Relaxed structures: I4/mmm Mn2Au(001) on F-43m TbNiSb(100)

4 cells of Mn2Au(001) on 2 of TbNiSb(100), with [100] along [001]; the film is strained by −4.5% and −4.5% in the plane and +4.9% along its normal. The learned potential PET-MAD placed the film on the substrate, for up to three pairs of terminations. DFT then relaxed up to 6 Å on each side of the interface, with the rest of the substrate held and the rest of the film rigid, and the same atoms of each slab alone.

The interface (12 Au, 24 Mn, 14 Ni, 14 Sb and 14 Tb atoms), relaxed in r2SCAN+rVV10:
78
Lattice="4.466 4.466 0 -4.466 4.466 0 0 0 48" pbc="T T F"
Ni -2.232 4.469 6.633
Sb -2.236 2.243 7.765
Tb 0.083 4.469 7.813
Tb 4.379 4.469 7.813
Sb -2.235 6.692 7.763
Ni 0 2.236 9.381
Ni 0 6.702 9.381
Tb -2.235 2.24 10.943
Sb 0.006 4.465 10.945
Sb 4.456 4.467 10.946
Tb -2.233 6.692 10.942
Ni -2.233 4.466 12.509
Ni 2.233 4.466 12.509
Tb 0 0 14.088
Sb -2.233 2.233 14.088
Sb 2.233 2.233 14.088
Tb 0 4.466 14.088
Ni 0 2.233 15.667
Ni 0 6.699 15.667
Sb 0 0 17.246
Tb -2.233 2.233 17.246
Tb 2.233 2.233 17.246
Sb 0 4.466 17.246
Ni -2.233 4.466 18.825
Ni 2.233 4.466 18.825
Tb 0 0 20.404
Sb -2.233 2.233 20.404
Sb 2.233 2.233 20.404
Tb 0 4.466 20.404
Ni 0 2.233 21.983
Ni 0 6.699 21.983
Tb -2.227 2.236 23.546
Tb 2.226 2.236 23.546
Sb -0.001 4.481 23.571
Sb -0.001 8.923 23.575
Ni -2.237 4.47 25.126
Ni 2.234 4.47 25.126
Sb -2.072 2.242 26.653
Sb 2.067 2.241 26.654
Tb -0.002 4.673 26.753
Tb -0.002 8.743 26.769
Ni -0.006 2.26 28.308
Mn -2.227 2.276 29.429
Mn 2.212 2.276 29.43
Mn -0.01 0.114 29.7
Mn -0.01 4.434 29.691
Mn -2.243 4.51 30.936
Mn 2.224 4.51 30.936
Mn -0.008 6.743 30.888
Mn -0.009 2.279 30.977
Au -0.009 0.034 32.518
Au -2.258 2.279 32.499
Au 2.24 2.279 32.499
Au -0.009 4.524 32.516
Mn -0.009 2.28 34.017
Mn -2.242 4.513 34.035
Mn 2.223 4.513 34.035
Mn -0.009 6.745 34.039
Mn -0.009 0.046 35.413
Mn -2.242 2.279 35.413
Mn 2.224 2.279 35.413
Mn -0.009 4.512 35.413
Au -0.009 2.279 36.91
Au -2.242 4.512 36.91
Au 2.224 4.512 36.91
Au -0.009 6.745 36.91
Mn -0.009 0.046 38.406
Mn -2.242 2.279 38.406
Mn 2.224 2.279 38.406
Mn -0.009 4.512 38.406
Mn -0.009 2.279 39.848
Mn -2.242 4.512 39.848
Mn 2.224 4.512 39.848
Mn -0.009 6.745 39.848
Au -0.009 0.046 41.345
Au -2.242 2.279 41.345
Au 2.224 2.279 41.345
Au -0.009 4.512 41.345

The slab of F-43m TbNiSb(100) alone (14 Ni, 14 Sb and 14 Tb atoms), relaxed in r2SCAN+rVV10:
42
Lattice="4.466 4.466 0 -4.466 4.466 0 0 0 34.56" pbc="T T F"
Ni -2.232 4.469 6.665
Sb -2.236 2.243 7.798
Tb 0.083 4.469 7.845
Tb 4.379 4.469 7.845
Sb -2.235 6.692 7.796
Ni 0 2.236 9.413
Ni 0 6.702 9.413
Tb -2.235 2.24 10.975
Sb 0.006 4.465 10.977
Sb 4.456 4.467 10.978
Tb -2.233 6.692 10.974
Ni -2.233 4.466 12.541
Ni 2.233 4.466 12.541
Tb 0 0 14.12
Sb -2.233 2.233 14.12
Sb 2.233 2.233 14.12
Tb 0 4.466 14.12
Ni 0 2.233 15.699
Ni 0 6.699 15.699
Sb 0 0 17.278
Tb -2.233 2.233 17.278
Tb 2.233 2.233 17.278
Sb 0 4.466 17.278
Ni -2.233 4.466 18.857
Ni 2.233 4.466 18.857
Tb 0 0 20.436
Sb -2.233 2.233 20.436
Sb 2.233 2.233 20.436
Tb 0 4.466 20.436
Ni 0 2.233 22.015
Ni 0 6.699 22.015
Tb -2.223 2.232 23.588
Tb 2.222 2.232 23.588
Sb -0.001 4.475 23.59
Sb -0.001 8.921 23.59
Ni -2.234 4.465 25.134
Ni 2.232 4.465 25.134
Tb -0.001 4.554 26.721
Tb -0.001 8.842 26.721
Sb -2.231 2.232 26.763
Sb 2.229 2.232 26.763
Ni -0.001 2.231 27.846

The strained slab of I4/mmm Mn2Au(001) alone (12 Au and 24 Mn atoms), relaxed in r2SCAN+rVV10:
36
Lattice="4.466 4.466 0 -4.466 4.466 0 0 0 25.6" pbc="T T F"
Mn -0.011 0.05 6.907
Mn -2.244 2.283 6.907
Mn 2.223 2.283 6.907
Mn -0.011 4.516 6.907
Mn -0.011 2.283 8.292
Mn -2.244 4.516 8.292
Mn 2.223 4.516 8.292
Mn -0.011 6.749 8.292
Au -0.01 0.05 9.858
Au -2.243 2.283 9.858
Au 2.223 2.283 9.858
Au -0.01 4.516 9.858
Mn -0.011 2.283 11.388
Mn -2.244 4.516 11.388
Mn 2.223 4.516 11.388
Mn -0.011 6.749 11.388
Mn -0.01 0.05 12.773
Mn -2.243 2.283 12.773
Mn 2.223 2.283 12.773
Mn -0.01 4.516 12.773
Au -0.01 2.283 14.269
Au -2.243 4.516 14.269
Au 2.223 4.516 14.269
Au -0.01 6.749 14.269
Mn -0.01 0.05 15.766
Mn -2.243 2.283 15.766
Mn 2.223 2.283 15.766
Mn -0.01 4.516 15.766
Mn -0.01 2.283 17.208
Mn -2.243 4.516 17.208
Mn 2.223 4.516 17.208
Mn -0.01 6.749 17.208
Au -0.01 0.05 18.704
Au -2.243 2.283 18.704
Au 2.223 2.283 18.704
Au -0.01 4.516 18.704

The interface (12 Au, 24 Mn, 14 Ni, 14 Sb and 14 Tb atoms), relaxed in r2SCAN+rVV10:
78
Lattice="4.466 4.466 0 -4.466 4.466 0 0 0 48" pbc="T T F"
Ni -2.232 4.469 6.606
Sb -2.236 2.243 7.739
Sb -2.235 6.692 7.736
Tb 0.083 4.469 7.786
Tb 4.379 4.469 7.786
Ni 0 2.236 9.354
Ni 0 6.702 9.354
Tb -2.235 2.24 10.916
Sb 0.006 4.465 10.918
Sb 4.456 4.467 10.919
Tb -2.233 6.692 10.915
Ni -2.233 4.466 12.482
Ni 2.233 4.466 12.482
Tb 0 0 14.061
Sb -2.233 2.233 14.061
Sb 2.233 2.233 14.061
Tb 0 4.466 14.061
Ni 0 2.233 15.64
Ni 0 6.699 15.64
Sb 0 0 17.219
Tb -2.233 2.233 17.219
Tb 2.233 2.233 17.219
Sb 0 4.466 17.219
Ni -2.233 4.466 18.798
Ni 2.233 4.466 18.798
Tb 0 0 20.377
Sb -2.233 2.233 20.377
Sb 2.233 2.233 20.377
Tb 0 4.466 20.377
Ni 0 2.233 21.956
Ni 0 6.699 21.956
Tb -2.229 2.233 23.527
Tb 2.228 2.233 23.527
Sb 0 4.477 23.562
Sb 0 8.921 23.562
Ni -2.233 4.466 25.12
Ni 2.233 4.466 25.12
Sb -2.084 2.233 26.648
Sb 2.083 2.233 26.647
Tb 0 4.653 26.781
Tb 0 8.746 26.78
Ni 0 2.233 28.195
Au -2.161 6.698 29.482
Au 2.164 6.698 29.483
Au 0.001 4.498 29.637
Au 0.001 8.899 29.636
Mn 0.002 2.232 30.958
Mn -2.232 4.465 31.034
Mn 2.234 4.465 31.034
Mn 0.001 6.699 31.087
Mn -2.224 2.232 32.44
Mn 2.228 2.232 32.44
Mn 0.002 0.004 32.474
Mn 0.001 4.461 32.474
Au 0.002 2.232 33.987
Au -2.232 4.465 33.99
Au 2.235 4.465 33.99
Au 0.002 6.698 33.989
Mn -2.232 2.232 35.5
Mn -4.465 4.465 35.5
Mn 0.002 4.465 35.5
Mn -2.232 6.698 35.5
Mn 0.002 2.232 36.942
Mn -2.232 4.465 36.942
Mn 2.235 4.465 36.942
Mn 0.001 6.698 36.942
Au -2.232 2.232 38.438
Au -4.465 4.465 38.438
Au 0.002 4.465 38.438
Au -2.232 6.698 38.438
Mn 0.002 2.232 39.935
Mn -2.232 4.465 39.935
Mn 2.235 4.465 39.935
Mn 0.001 6.698 39.935
Mn -2.232 2.232 41.377
Mn -4.465 4.465 41.377
Mn 0.002 4.465 41.377
Mn -2.232 6.698 41.377

The strained slab of I4/mmm Mn2Au(001) alone (12 Au and 24 Mn atoms), relaxed in r2SCAN+rVV10:
36
Lattice="4.466 4.466 0 -4.466 4.466 0 0 0 25.6" pbc="T T F"
Au 0.002 4.462 6.9
Au -2.231 6.695 6.9
Au 2.235 6.695 6.9
Au 0.002 8.928 6.9
Mn 0.002 2.229 8.367
Mn -2.231 4.462 8.367
Mn 2.235 4.462 8.367
Mn 0.002 6.695 8.367
Mn 0.002 4.462 9.787
Mn -2.231 6.695 9.787
Mn 2.235 6.695 9.787
Mn 0.002 8.928 9.787
Au 0.002 2.229 11.317
Au -2.231 4.462 11.317
Au 2.235 4.462 11.317
Au 0.002 6.695 11.317
Mn 0.002 4.462 12.827
Mn -2.231 6.695 12.827
Mn 2.235 6.695 12.827
Mn 0.002 8.928 12.827
Mn 0.002 2.229 14.269
Mn -2.231 4.462 14.269
Mn 2.235 4.462 14.269
Mn 0.002 6.695 14.269
Au 0.002 4.462 15.766
Au -2.231 6.695 15.766
Au 2.235 6.695 15.766
Au 0.002 8.928 15.766
Mn 0.002 2.229 17.262
Mn -2.231 4.462 17.262
Mn 2.235 4.462 17.262
Mn 0.002 6.695 17.262
Mn 0.002 4.462 18.704
Mn -2.231 6.695 18.704
Mn 2.235 6.695 18.704
Mn 0.002 8.928 18.704
